Relaxed structures from a DFT study of Mo(C6H6) adsorbed on Si-terminated tetragonal MoSi2(112)

They can include metastable forms and reference structures, such as a clean host or a free molecule. Learned potentials proposed many of the starting structures, and made any amorphous part.

A slab (C6H6Mo25Si60), relaxed in rev-vdW-DF2 with the first 48 atoms held:
97
Lattice="12.8556 0 0 -3.222 9.6417 0 0 0 25" pbc="T T F"
Si 3.178 3.18 6
Si 9.606 3.18 6
Si -0.039 6.394 6
Si 6.389 6.394 6
Si 3.172 9.608 6
Si 9.6 9.608 6
Si 5.609 2.397 6.673
Si 12.036 2.397 6.673
Si 2.392 5.611 6.673
Si 8.82 5.611 6.673
Si -0.825 8.825 6.673
Si 5.603 8.825 6.673
Mo 1.581 1.583 7.321
Mo 8.009 1.583 7.321
Mo 4.793 4.797 7.321
Mo 11.22 4.797 7.321
Mo 1.576 8.011 7.321
Mo 8.004 8.011 7.321
Si 3.982 0.769 7.968
Si 10.41 0.769 7.968
Si 0.765 3.983 7.968
Si 7.193 3.983 7.968
Si 3.977 7.197 7.968
Si 10.404 7.197 7.968
Si 3.196 3.199 8.641
Si 9.624 3.199 8.641
Si -0.02 6.413 8.641
Si 6.407 6.413 8.641
Si 3.191 9.627 8.641
Si 9.619 9.627 8.641
Mo 5.597 2.385 9.289
Mo 12.024 2.385 9.289
Mo 2.38 5.599 9.289
Mo 8.808 5.599 9.289
Mo -0.836 8.813 9.289
Mo 5.591 8.813 9.289
Si 1.57 1.571 9.937
Si 7.997 1.571 9.937
Si 4.781 4.785 9.937
Si 11.209 4.785 9.937
Si 1.564 7.999 9.937
Si 7.992 7.999 9.937
Si 4 0.787 10.609
Si 10.428 0.787 10.609
Si 0.784 4.001 10.609
Si 7.212 4.001 10.609
Si 3.995 7.215 10.609
Si 10.423 7.215 10.609
Mo 3.184 3.187 11.258
Mo 9.616 3.203 11.283
Mo -0.024 6.399 11.257
Mo 6.399 6.403 11.251
Mo 3.19 9.621 11.283
Mo 9.606 9.614 11.288
Si 2.389 5.615 11.85
Si 8.819 5.614 11.83
Si 5.607 8.822 11.828
Si 5.607 2.396 11.852
Si 12.026 2.4 11.858
Si -0.822 8.813 11.857
Si 7.996 8 12.604
Si 1.593 1.587 12.699
Si 8.016 1.586 12.739
Si 4.775 4.777 12.705
Si 11.233 4.799 12.742
Si 1.569 8.002 12.763
Mo 4.014 0.811 13.173
Mo 10.448 0.791 13.181
Mo 0.808 4.024 13.171
Mo 7.221 4.02 13.166
Mo 4.023 7.221 13.168
Mo 10.435 7.236 13.179
Si 3.193 3.182 13.858
Si 9.649 3.175 13.883
Si -0.018 6.416 13.859
Si 6.369 6.359 13.861
Si 3.185 9.632 13.875
Si 9.6 9.586 13.96
Si -0.652 2.37 14.337
Si 5.664 2.463 14.344
Si 2.51 5.61 14.342
Si 8.865 5.638 14.281
Si 5.665 8.832 14.279
Si -0.77 8.888 14.345
Mo 7.986 7.97 15.191
H 0.209 0.132 16.95
H 10.648 0.809 16.916
H -2.407 7.34 16.927
C 8.382 6.642 17.048
C 9.402 7.639 16.995
C 6.669 8.404 17.045
C 9.06 9.014 16.986
C 7.694 9.396 16.987
H 8.652 5.586 17.104
H 6.231 6.266 17.096
C 7.014 7.026 17.075
H 5.621 8.704 17.102

A slab (C6H6Mo25Si60), relaxed in rev-vdW-DF2 with the first 48 atoms held:
97
Lattice="12.8556 0 0 -3.222 9.6417 0 0 0 25" pbc="T T F"
Si 3.178 3.18 6
Si 9.606 3.18 6
Si -0.039 6.394 6
Si 6.389 6.394 6
Si 3.172 9.608 6
Si 9.6 9.608 6
Si 5.609 2.397 6.673
Si 12.036 2.397 6.673
Si 2.392 5.611 6.673
Si 8.82 5.611 6.673
Si -0.825 8.825 6.673
Si 5.603 8.825 6.673
Mo 1.581 1.583 7.321
Mo 8.009 1.583 7.321
Mo 4.793 4.797 7.321
Mo 11.22 4.797 7.321
Mo 1.576 8.011 7.321
Mo 8.004 8.011 7.321
Si 3.982 0.769 7.968
Si 10.41 0.769 7.968
Si 0.765 3.983 7.968
Si 7.193 3.983 7.968
Si 3.977 7.197 7.968
Si 10.404 7.197 7.968
Si 3.196 3.199 8.641
Si 9.624 3.199 8.641
Si -0.02 6.413 8.641
Si 6.407 6.413 8.641
Si 3.191 9.627 8.641
Si 9.619 9.627 8.641
Mo 5.597 2.385 9.289
Mo 12.024 2.385 9.289
Mo 2.38 5.599 9.289
Mo 8.808 5.599 9.289
Mo -0.836 8.813 9.289
Mo 5.591 8.813 9.289
Si 1.57 1.571 9.937
Si 7.997 1.571 9.937
Si 4.781 4.785 9.937
Si 11.209 4.785 9.937
Si 1.564 7.999 9.937
Si 7.992 7.999 9.937
Si 4 0.787 10.609
Si 10.428 0.787 10.609
Si 0.784 4.001 10.609
Si 7.212 4.001 10.609
Si 3.995 7.215 10.609
Si 10.423 7.215 10.609
Mo 3.183 3.187 11.288
Mo 9.623 3.193 11.283
Mo -0.029 6.417 11.283
Mo 6.395 6.401 11.258
Mo 3.188 9.613 11.257
Mo 9.61 9.617 11.252
Si 12.04 2.394 11.828
Si -0.825 8.828 11.83
Si 5.6 8.829 11.85
Si 5.611 2.386 11.857
Si 2.381 5.614 11.858
Si 8.818 5.61 11.852
Si 1.574 1.572 12.604
Si 4.805 4.8 12.699
Si 11.227 4.8 12.739
Si 1.589 8.013 12.743
Si 7.987 7.99 12.705
Si 8.002 1.574 12.762
Mo 4.013 0.809 13.179
Mo 10.456 0.793 13.169
Mo 0.804 4.005 13.181
Mo 7.225 4.025 13.173
Mo 4.02 7.239 13.171
Mo 10.432 7.235 13.167
Si 9.619 3.203 13.876
Si 0.005 6.389 13.883
Si 6.406 6.393 13.858
Si 3.196 9.628 13.859
Si 9.58 9.574 13.862
Si 3.18 3.158 13.958
Si -0.755 2.404 14.279
Si 5.673 2.45 14.345
Si 2.568 5.578 14.335
Si 8.883 5.67 14.344
Si 5.729 8.817 14.341
Si -0.78 8.853 14.283
Mo 1.566 1.546 15.191
H 4.028 0.905 16.926
H 3.443 3.344 16.934
H 1.031 4.042 16.902
C 2.984 1.213 16.994
C 0.257 2.003 17.046
C 2.653 2.591 16.976
C 1.291 2.985 16.979
C 1.955 0.226 17.055
C 0.591 0.622 17.084
H 12.067 2.312 17.104
H -1.007 8.809 17.116
H 9.435 9.511 17.111

A slab (C6H6Mo25Si60), relaxed in rev-vdW-DF2 with the first 48 atoms held:
97
Lattice="12.8556 0 0 -3.222 9.6417 0 0 0 25" pbc="T T F"
Si 3.178 3.18 6
Si 9.606 3.18 6
Si -0.039 6.394 6
Si 6.389 6.394 6
Si 3.172 9.608 6
Si 9.6 9.608 6
Si 5.609 2.397 6.673
Si 12.036 2.397 6.673
Si 2.392 5.611 6.673
Si 8.82 5.611 6.673
Si -0.825 8.825 6.673
Si 5.603 8.825 6.673
Mo 1.581 1.583 7.321
Mo 8.009 1.583 7.321
Mo 4.793 4.797 7.321
Mo 11.22 4.797 7.321
Mo 1.576 8.011 7.321
Mo 8.004 8.011 7.321
Si 3.982 0.769 7.968
Si 10.41 0.769 7.968
Si 0.765 3.983 7.968
Si 7.193 3.983 7.968
Si 3.977 7.197 7.968
Si 10.404 7.197 7.968
Si 3.196 3.199 8.641
Si 9.624 3.199 8.641
Si -0.02 6.413 8.641
Si 6.407 6.413 8.641
Si 3.191 9.627 8.641
Si 9.619 9.627 8.641
Mo 5.597 2.385 9.289
Mo 12.024 2.385 9.289
Mo 2.38 5.599 9.289
Mo 8.808 5.599 9.289
Mo -0.836 8.813 9.289
Mo 5.591 8.813 9.289
Si 1.57 1.571 9.937
Si 7.997 1.571 9.937
Si 4.781 4.785 9.937
Si 11.209 4.785 9.937
Si 1.564 7.999 9.937
Si 7.992 7.999 9.937
Si 4 0.787 10.609
Si 10.428 0.787 10.609
Si 0.784 4.001 10.609
Si 7.212 4.001 10.609
Si 3.995 7.215 10.609
Si 10.423 7.215 10.609
Mo 3.189 3.203 11.283
Mo 9.611 3.187 11.258
Mo -0.029 6.402 11.252
Mo 6.404 6.398 11.257
Mo 3.178 9.614 11.286
Mo 9.618 9.621 11.283
Si 2.392 5.612 11.831
Si 8.815 5.617 11.849
Si -0.82 8.822 11.828
Si 5.597 2.401 11.858
Si 12.031 2.397 11.852
Si 5.604 8.815 11.857
Si 1.57 7.998 12.604
Si 1.591 1.584 12.735
Si 8.023 1.583 12.7
Si 4.806 4.797 12.745
Si 11.207 4.773 12.704
Si 7.998 7.999 12.759
Mo 4.021 0.79 13.183
Mo 10.441 0.811 13.174
Mo 0.791 4.019 13.165
Mo 7.237 4.027 13.172
Mo -2.404 7.223 13.17
Mo 4.01 7.236 13.177
Si 3.222 3.171 13.885
Si 9.629 3.166 13.86
Si -0.056 6.355 13.864
Si 6.419 6.402 13.858
Si 9.615 9.622 13.876
Si 3.184 9.575 13.954
Si 5.819 2.337 14.331
Si -0.714 2.415 14.344
Si 2.446 5.63 14.282
Si 8.994 5.561 14.337
Si -0.751 8.824 14.279
Si 5.711 8.83 14.346
Mo 1.567 7.965 15.19
H 6.604 0.18 16.932
H 4.17 0.796 16.902
H 4.05 7.406 16.922
C 2.996 7.677 16.99
C 0.244 8.373 17.044
C 2.618 9.043 16.974
C 1.244 9.39 16.98
H 2.3 5.607 17.112
H -0.138 6.224 17.105
C 2.002 6.655 17.051
C 0.625 7.004 17.079
H -0.812 8.646 17.101
